Relaxed crystal structures

KLiCdTe2 (I-4m2), relaxed in r2SCAN+rVV10:
{"group": "I-4m2", "cell": {"a": 4.511, "c": 15.053}, "sites": [["K", "2a", 0, 0, 0], ["Li", "2c", 0, 0.5, 0.25], ["Cd", "2d", 0, 0.5, 0.75], ["Te", "4e", 0, 0, 0.365]]}

LiCdAlP2 (P-4m2), relaxed in r2SCAN+rVV10:
{"group": "P-4m2", "cell": {"a": 4.036, "c": 5.845}, "sites": [["Cd", "1a", 0, 0, 0], ["Li", "1b", 0.5, 0.5, 0], ["Al", "1c", 0.5, 0.5, 0.5], ["P", "2g", 0, 0.5, 0.2738]]}

Mg5CdP2N2 (P4/mmm), relaxed in r2SCAN+rVV10:
{"group": "P4/mmm", "cell": {"a": 4.164, "c": 8.577}, "sites": [["P", "1a", 0, 0, 0], ["P", "1b", 0, 0, 0.5], ["Cd", "1c", 0.5, 0.5, 0], ["Mg", "1d", 0.5, 0.5, 0.5], ["N", "2h", 0.5, 0.5, 0.2622], ["Mg", "4i", 0, 0.5, 0.2548]]}

CaMg4CdN4 (P-3m1), relaxed in r2SCAN+rVV10:
{"group": "P-3m1", "cell": {"a": 3.514, "c": 11.917}, "sites": [["Ca", "1a", 0, 0, 0], ["Cd", "1b", 0, 0, 0.5], ["N", "2d", "1/3", "2/3", 0.1354], ["Mg", "2d", "1/3", "2/3", 0.3287], ["N", "2d", "1/3", "2/3", 0.6319], ["Mg", "2d", "1/3", "2/3", 0.818]]}

CaMg4CdP4 (P-3m1), relaxed in r2SCAN+rVV10:
{"group": "P-3m1", "cell": {"a": 4.206, "c": 13.509}, "sites": [["Ca", "1a", 0, 0, 0], ["Cd", "1b", 0, 0, 0.5], ["P", "2d", "1/3", "2/3", 0.1301], ["Mg", "2d", "1/3", "2/3", 0.3276], ["P", "2d", "1/3", "2/3", 0.6176], ["Mg", "2d", "1/3", "2/3", 0.8128]]}

Mg5CdAs2P2 (P3m1), relaxed in r2SCAN+rVV10:
{"group": "P3m1", "cell": {"a": 4.201, "c": 13.34}, "sites": [["Mg", "1a", 0, 0, 0], ["As", "1b", "1/3", "2/3", 0.1173], ["Mg", "1c", "2/3", "1/3", 0.1811], ["Mg", "1b", "1/3", "2/3", 0.3238], ["As", "1c", "2/3", "1/3", 0.3885], ["Mg", "1a", 0, 0, 0.5055], ["P", "1b", "1/3", "2/3", 0.6173], ["Mg", "1c", "2/3", "1/3", 0.6815], ["Cd", "1b", "1/3", "2/3", 0.8195], ["P", "1c", "2/3", "1/3", 0.8869]]}

Ca2Mg3CdAs4 (P3m1), relaxed in r2SCAN+rVV10:
{"group": "P3m1", "cell": {"a": 4.348, "c": 14.194}, "sites": [["Ca", "1a", 0, 0, 0], ["As", "1b", "1/3", "2/3", 0.1247], ["Mg", "1c", "2/3", "1/3", 0.1821], ["Mg", "1b", "1/3", "2/3", 0.3161], ["As", "1c", "2/3", "1/3", 0.3739], ["Ca", "1a", 0, 0, 0.4982], ["As", "1b", "1/3", "2/3", 0.6206], ["Mg", "1c", "2/3", "1/3", 0.6832], ["Cd", "1b", "1/3", "2/3", 0.8155], ["As", "1c", "2/3", "1/3", 0.8789]]}

Li4CaCdO4 (P-3m1), relaxed in r2SCAN+rVV10:
{"group": "P-3m1", "cell": {"a": 3.293, "c": 10.817}, "sites": [["Ca", "1a", 0, 0, 0], ["Cd", "1b", 0, 0, 0.5], ["O", "2d", "1/3", "2/3", 0.1295], ["Li", "2d", "1/3", "2/3", 0.3131], ["O", "2d", "1/3", "2/3", 0.6297], ["Li", "2d", "1/3", "2/3", 0.8084]]}

Li2CdO2 (P-3m1), relaxed in r2SCAN+rVV10:
{"group": "P-3m1", "cell": {"a": 3.266, "c": 5.409}, "sites": [["Li", "2d", "1/3", "2/3", 0.6267], ["Cd", "1a", 0, 0, 0], ["O", "2d", "1/3", "2/3", 0.2623]]}

Li4CdWN4 (I-42m), relaxed in r2SCAN+rVV10:
{"group": "I-42m", "cell": {"a": 4.702, "c": 9.892}, "sites": [["W", "2a", 0, 0, 0], ["Cd", "2b", 0, 0, 0.5], ["Li", "4d", 0, 0.5, 0.25], ["Li", "4e", 0, 0, 0.2579], ["N", "8i", 0.2161, 0.2161, 0.1242]]}
